Relaxed structures: Cmcm CaAg(010) on Fm-3m Mg2Sn(111)

2 cells of CaAg(010) on 2 of Mg2Sn(111), with [001] along [10-1]; the film is strained by +3.7% and +1.5% in the plane and −2.2% along its normal. The learned potential PET-MAD placed the film on the substrate, for up to three pairs of terminations. DFT then relaxed up to 6 Å on each side of the interface, with the rest of the substrate held and the rest of the film rigid, and the same atoms of each slab alone.

The interface (12 Ag, 12 Ca, 24 Mg and 12 Sn atoms), relaxed in r2SCAN+rVV10:
60
Lattice="4.7641 0 0 0 8.2516 0 0 0 50.4" pbc="T T F"
Mg 0.002 -0.001 6.695
Mg 2.384 4.125 6.695
Sn 2.382 1.374 7.345
Sn 0 5.5 7.345
Mg 0.003 2.749 8.434
Mg 2.385 6.875 8.434
Mg 2.385 1.374 10.318
Mg 0.003 5.5 10.318
Sn 0 2.75 11.323
Sn 2.382 6.876 11.323
Mg 0 0 12.296
Mg 2.382 4.126 12.296
Mg 0 2.75 14.241
Mg 2.382 6.876 14.241
Sn 0 0 15.213
Sn 2.382 4.126 15.213
Mg 2.382 1.375 16.186
Mg 0 5.501 16.186
Mg 0 0 18.131
Mg 2.382 4.126 18.131
Sn 2.382 1.375 19.103
Sn 0 5.501 19.103
Mg 0 2.75 20.076
Mg 2.382 6.876 20.076
Mg 2.382 1.375 22.021
Mg 0 5.501 22.021
Sn 0 2.75 22.993
Sn 2.382 6.876 22.993
Mg 0 0.002 23.943
Mg 2.382 4.121 24.025
Mg 4.762 2.735 25.87
Mg 2.38 6.871 25.871
Sn 4.763 0.029 26.843
Sn 2.38 4.065 27.067
Mg 4.761 5.564 27.62
Mg 2.381 1.198 27.957
Ca 0 3.121 29.632
Ca 0.001 7.65 30.039
Ag 2.385 5.363 30.068
Ag 2.383 1.311 30.718
Ag 0.002 5.296 31.904
Ag 0.001 1.428 32.248
Ca 2.384 3.483 32.842
Ca 2.385 7.324 32.854
Ca 0.003 1.258 35.237
Ca 0.003 5.384 35.237
Ag 2.385 3.324 35.999
Ag 2.385 7.449 35.999
Ag 0.003 3.321 37.587
Ag 0.003 7.446 37.587
Ca 2.384 1.257 38.35
Ca 2.384 5.383 38.35
Ca 0.004 3.319 40.728
Ca 0.004 7.445 40.728
Ag 2.39 1.262 41.473
Ag 2.39 5.388 41.473
Ag 0.009 1.257 43.04
Ag 0.009 5.383 43.04
Ca 2.389 3.319 43.778
Ca 2.389 7.445 43.778

The strained slab of Cmcm CaAg(010) alone (12 Ag and 12 Ca atoms), relaxed in r2SCAN+rVV10:
24
Lattice="4.7641 0 0 0 8.2516 0 0 0 28" pbc="T T F"
Ca 0.007 3.331 7.015
Ca 0.007 7.457 7.015
Ag 2.389 1.27 7.753
Ag 2.389 5.396 7.753
Ag 0.007 1.272 9.321
Ag 0.007 5.398 9.321
Ca 2.388 3.332 10.066
Ca 2.388 7.458 10.066
Ca 0.006 1.268 12.444
Ca 0.006 5.394 12.444
Ag 2.388 3.334 13.207
Ag 2.388 7.46 13.207
Ag 0.005 3.33 14.794
Ag 0.005 7.456 14.794
Ca 2.387 1.267 15.557
Ca 2.387 5.393 15.557
Ca 0.006 3.329 17.935
Ca 0.006 7.455 17.935
Ag 2.392 1.272 18.68
Ag 2.392 5.398 18.68
Ag 0.011 1.267 20.247
Ag 0.011 5.393 20.247
Ca 2.392 3.329 20.985
Ca 2.392 7.455 20.985
